Relaxed structures from a DFT study of Ti on Zr's site in a stack of orthorhombic Hf0.5Zr0.5O2 between TiN(111) electrodes

They can include metastable forms and reference structures, such as a clean host or a free molecule. Learned potentials proposed many of the starting structures, and made any amorphous part.

A periodic cell (Hf36N60O144Ti81Zr35, net moment 0.3 μB), relaxed in r2SCAN:
356
Lattice="15.1531 0 0 0 10.5307 0 -2.4378 1.1262 24.9902" pbc="T T T"
Ti 8.86 0.132 0.001
Ti 1.211 2.744 0.025
Ti 10.265 2.735 0.022
Ti 4.193 2.821 0.031
Ti 1.211 8.012 0.025
Ti 4.209 8.085 0.025
Ti 10.356 8.065 0
Ti 2.793 0.151 0.066
Ti 2.783 5.413 0.061
N 10.338 6.275 1.003
N 1.228 1.009 1.122
N 10.367 0.996 1.088
N 13.366 1.027 1.087
N 4.27 1.056 1.122
N 7.298 1.063 1.057
N 11.833 3.634 1.064
N 14.853 3.649 1.086
N 2.713 3.657 1.132
N 5.763 3.693 1.075
N 8.805 3.672 1.071
N 1.23 6.276 1.124
N 4.261 6.316 1.121
N 7.292 6.32 1.071
N 13.352 6.274 1.068
N 2.717 8.923 1.137
N 8.812 8.918 1.071
N 11.859 8.892 1.097
N 14.871 8.92 1.111
N 5.769 8.951 1.092
Ti 10.329 4.554 2.242
Ti 8.806 7.161 2.231
Ti 2.734 1.929 2.329
Ti 5.772 1.921 2.266
Ti 8.795 1.907 2.276
Ti 11.853 1.903 2.27
Ti 14.856 1.889 2.304
Ti 1.231 4.532 2.311
Ti 7.298 4.529 2.263
Ti 13.361 4.515 2.265
Ti 4.252 4.553 2.321
Ti 14.864 7.148 2.312
Ti 2.734 7.187 2.33
Ti 5.777 7.193 2.268
Ti 11.848 7.167 2.258
Ti 1.227 9.802 2.324
Ti 4.265 9.817 2.32
Ti 7.297 9.801 2.264
Ti 10.332 9.811 2.294
Ti 13.367 9.781 2.28
N 5.779 0.168 3.515
N 7.298 2.785 3.501
N 10.334 2.774 3.502
N 13.356 2.777 3.527
N -0.29 5.407 3.543
N 5.774 5.431 3.514
N 8.816 5.412 3.488
N 11.843 5.401 3.499
N 7.301 8.05 3.496
N 10.334 8.035 3.498
N 13.349 8.037 3.531
N 8.819 10.681 3.501
N 11.853 10.669 3.522
N 1.225 2.782 3.565
N 4.253 2.784 3.553
N 2.735 5.409 3.569
N 1.222 8.046 3.564
N 4.252 8.043 3.554
N -0.285 10.679 3.55
N 2.738 10.675 3.564
Ti 7.314 1.002 4.73
Ti 5.78 3.653 4.744
Ti 8.841 3.654 4.717
Ti 7.302 6.292 4.706
Ti 10.333 6.307 4.724
Ti 8.816 8.913 4.715
Ti 1.237 1.017 4.823
Ti 4.244 1.016 4.769
Ti 10.335 1.032 4.754
Ti 13.338 1.002 4.78
Ti 11.833 3.642 4.763
Ti -0.291 3.662 4.765
Ti 2.756 3.67 4.839
Ti 1.242 6.288 4.82
Ti 4.243 6.281 4.804
Ti 13.326 6.263 4.767
Ti -0.304 8.931 4.774
Ti 2.746 8.922 4.827
Ti 5.772 8.924 4.761
Ti 11.832 8.907 4.774
N 5.807 1.919 5.921
N 8.826 1.889 5.928
N 11.849 1.91 5.948
N 7.304 4.538 5.881
N 10.338 4.503 5.933
N 8.822 7.169 5.904
N 11.839 7.174 5.94
N 7.306 9.823 5.885
N 10.303 9.772 5.941
N -0.301 1.905 5.986
N 2.759 1.873 6.01
N 1.222 4.54 5.996
N 4.275 4.531 5.974
N 13.307 4.55 5.974
N 2.741 7.14 6.008
N -0.318 7.166 5.968
N 5.793 7.161 5.951
N 1.228 9.817 6.004
N 4.262 9.779 5.965
N 13.298 9.813 5.976
Ti 7.389 2.832 7.045
Ti 5.83 5.37 7.03
Ti 8.818 5.385 6.992
Ti 7.327 8.106 6.988
Ti 8.828 10.633 7.048
Ti 5.801 10.668 6.99
Ti 10.342 2.667 7.113
Ti 1.207 2.787 7.146
Ti 4.317 2.799 7.1
Ti 13.384 2.829 7.07
Ti -0.338 5.399 7.083
Ti 11.767 5.476 7.05
Ti 10.339 7.954 7.102
Ti 1.174 8.074 7.126
Ti 4.306 8.05 7.145
Ti 13.373 8.097 7.071
Ti -0.362 10.662 7.089
Ti 11.763 10.734 7.063
Ti 2.755 5.36 7.189
Ti 2.812 10.619 7.199
O 5.985 3.723 8.242
O 7.358 6.32 8.154
O 5.92 8.958 8.185
O 1.35 1.115 8.347
O 8.877 3.69 8.283
O 1.205 6.392 8.348
O 10.213 0.922 8.353
O -0.475 3.502 8.426
O 10.22 6.18 8.366
O -0.491 8.796 8.398
O 8.775 8.834 8.443
O 4.452 0.926 8.487
Ti 6.015 1.994 9.278
Zr 10.254 4.449 9.642
Zr 0.761 4.733 9.584
Zr 2.595 7.565 9.588
Zr 0.737 10.041 9.565
Zr 2.809 2.289 9.675
Zr 10.285 9.83 9.666
Zr 13.078 1.783 9.842
Zr 4.841 9.635 9.84
Zr 4.811 4.553 9.868
Zr 12.978 7.059 9.851
Zr 7.853 7.227 9.869
O 6.523 0.633 10.632
O 11.651 3.212 10.655
O 6.509 5.909 10.741
O 11.587 8.494 10.697
O 11.685 0.603 10.77
O 6.405 3.272 10.812
O 11.598 5.837 10.801
O 6.489 8.499 10.797
O 1.749 0.756 11.027
O 1.294 3.287 10.97
O -0.913 5.604 11.002
O 9.027 5.864 10.971
O 1.678 6.021 11.048
O 1.258 8.586 11.011
O -0.857 10.859 11.064
O 9.164 3.317 11.239
O 9.051 8.427 11.164
O 9.201 10.962 11.242
O 3.851 8.18 11.293
O 13.954 2.856 11.435
O 13.911 8.117 11.408
O 3.74 2.913 11.569
O 4.275 5.453 11.736
O 4.326 10.655 11.685
Hf 10.409 1.892 11.991
Hf 12.803 4.45 12.028
Hf 7.629 4.472 11.973
Hf 10.455 7.141 12.046
Hf 12.805 9.741 12.038
Hf 7.641 9.891 11.969
Hf 5.375 1.852 12.081
Hf 5.379 7.11 12.12
Hf 0.407 1.822 12.191
Hf 2.585 4.482 12.237
Hf 0.363 7.107 12.2
Hf 2.618 9.732 12.196
O 6.786 0.722 13.293
O 11.793 0.668 13.282
O 6.35 3.344 13.32
O 11.409 3.319 13.263
O 11.788 5.934 13.285
O 6.793 5.973 13.297
O 6.343 8.621 13.31
O 11.402 8.577 13.26
O 1.286 3.223 13.489
O 1.64 5.874 13.529
O 1.301 8.481 13.489
O 1.667 11.119 13.498
O 9.435 1.434 13.831
O 8.709 4.045 13.827
O 9.411 6.657 13.765
O 8.725 9.307 13.792
O -0.72 1.311 13.899
O 13.774 4.013 13.862
O -0.742 6.575 13.896
O 13.782 9.273 13.854
O 4.426 1.434 14.022
O 4.435 6.72 14.019
O 3.638 9.258 14.013
O 3.609 4.04 14.092
Zr 12.766 2.234 14.584
Zr 7.73 2.273 14.601
Zr 5.36 4.89 14.606
Zr 10.401 4.865 14.577
Zr 7.716 7.543 14.573
Zr 12.766 7.506 14.601
Zr 5.348 10.153 14.596
Zr 10.394 10.16 14.565
Zr 2.71 2.217 14.749
Zr 0.289 10.098 14.743
Zr 0.275 4.827 14.758
Zr 2.694 7.472 14.758
O 6.759 0.856 15.886
O 11.777 0.867 15.875
O 6.362 3.502 15.889
O 11.396 3.49 15.862
O 6.761 6.126 15.882
O 11.769 6.132 15.869
O 6.362 8.764 15.883
O 11.396 8.766 15.855
O 1.656 0.873 16.015
O 1.301 3.501 16.039
O 1.652 6.137 16.035
O 1.307 8.767 16.033
O -1.349 2.821 16.394
O 8.752 2.829 16.398
O 9.397 5.448 16.384
O -1.351 8.084 16.395
O 8.754 8.093 16.368
O 4.359 10.684 16.446
O 9.392 10.718 16.385
O 3.683 2.79 16.53
O 4.364 5.428 16.454
O -0.742 5.464 16.487
O 3.686 8.067 16.518
O -0.734 10.723 16.481
Hf 5.391 1.9 17.135
Hf 10.408 1.905 17.134
Hf 7.726 4.543 17.144
Hf 12.742 4.532 17.145
Hf 5.39 7.172 17.129
Hf 10.406 7.178 17.124
Hf 7.722 9.811 17.14
Hf 12.743 9.802 17.142
Hf 0.299 1.917 17.244
Hf 2.695 4.548 17.23
Hf 2.694 9.814 17.233
Hf 0.296 7.184 17.257
O 6.386 3.26 18.424
O 11.392 3.288 18.433
O 6.738 5.903 18.446
O 11.759 5.916 18.423
O 6.377 8.531 18.441
O 11.394 8.547 18.427
O 11.757 11.178 18.429
O 1.644 5.845 18.529
O 1.644 11.115 18.519
O 6.737 11.168 18.462
O 1.319 3.214 18.573
O 1.326 8.481 18.569
O 4.364 1.374 18.868
O 9.389 1.392 18.904
O -1.376 3.999 18.892
O 8.725 4.011 18.949
O 4.362 6.648 18.857
O 9.384 6.642 18.886
O -1.373 9.263 18.89
O 8.731 9.277 18.912
O -0.724 1.362 19
O 3.693 3.993 18.969
O -0.722 6.63 19.009
O 3.693 9.264 18.977
Zr 7.726 2.233 19.732
Zr 12.763 2.258 19.7
Zr 5.357 4.872 19.677
Zr 10.39 4.895 19.691
Zr 7.727 7.484 19.703
Zr 12.755 7.527 19.704
Zr 5.347 10.149 19.705
Zr 10.386 10.152 19.696
Zr 2.745 2.181 19.761
Zr 0.27 4.821 19.771
Zr 2.752 7.441 19.763
Zr 0.271 10.086 19.764
O 6.327 3.535 21.005
O 11.791 6.166 21.03
O 11.819 11.44 21.043
O 1.609 11.464 21.048
O 11.326 3.534 21.078
O 6.696 6.137 21.111
O 1.61 6.197 21.062
O 6.324 8.777 21.077
O 11.35 8.806 21.075
O 6.682 11.419 21.119
O 1.317 3.571 21.188
O 4.144 5.699 21.195
O 1.308 8.831 21.18
O 4.146 10.967 21.226
O 8.816 8.181 21.345
O -1.333 2.975 21.377
O 3.756 3.003 21.439
O 9.327 5.585 21.406
O -1.333 8.24 21.378
O 3.749 8.258 21.439
O 9.364 10.875 21.386
O 8.753 2.898 21.48
O -0.806 5.513 21.475
O -0.795 10.775 21.477
Hf 7.81 9.793 22.124
Hf 0.177 1.931 22.155
Hf 5.275 2.001 22.244
Hf 10.4 1.977 22.234
Hf 7.784 4.577 22.185
Hf 2.747 4.664 22.19
Hf 0.17 7.195 22.16
Hf 5.267 7.217 22.226
Hf 10.366 7.221 22.242
Hf 2.736 9.913 22.183
Hf 12.713 4.642 22.28
Hf 12.72 9.902 22.274
O 6.445 3.049 23.638
O 12.309 3.045 23.642
O 11.129 5.65 23.58
O 11.073 10.919 23.591
O 1.749 5.712 23.701
O 4.804 5.699 23.66
O 12.347 8.318 23.654
O 1.738 10.987 23.687
O 4.905 11.053 23.695
O 0.325 3.04 23.831
O 0.341 8.312 23.833
O 7.889 10.977 23.78
Ti 12.445 1.29 24.943
Ti 10.894 3.9 24.924
Ti 4.856 4.001 24.91
Ti 9.43 6.479 24.925
Ti 6.32 6.552 24.945
Ti 12.46 6.564 24.932
Ti 10.955 9.168 24.942
Ti 4.812 9.268 24.908
Ti 9.457 1.181 24.987
Ti 3.34 1.277 24.985
Ti 3.355 6.573 24.969
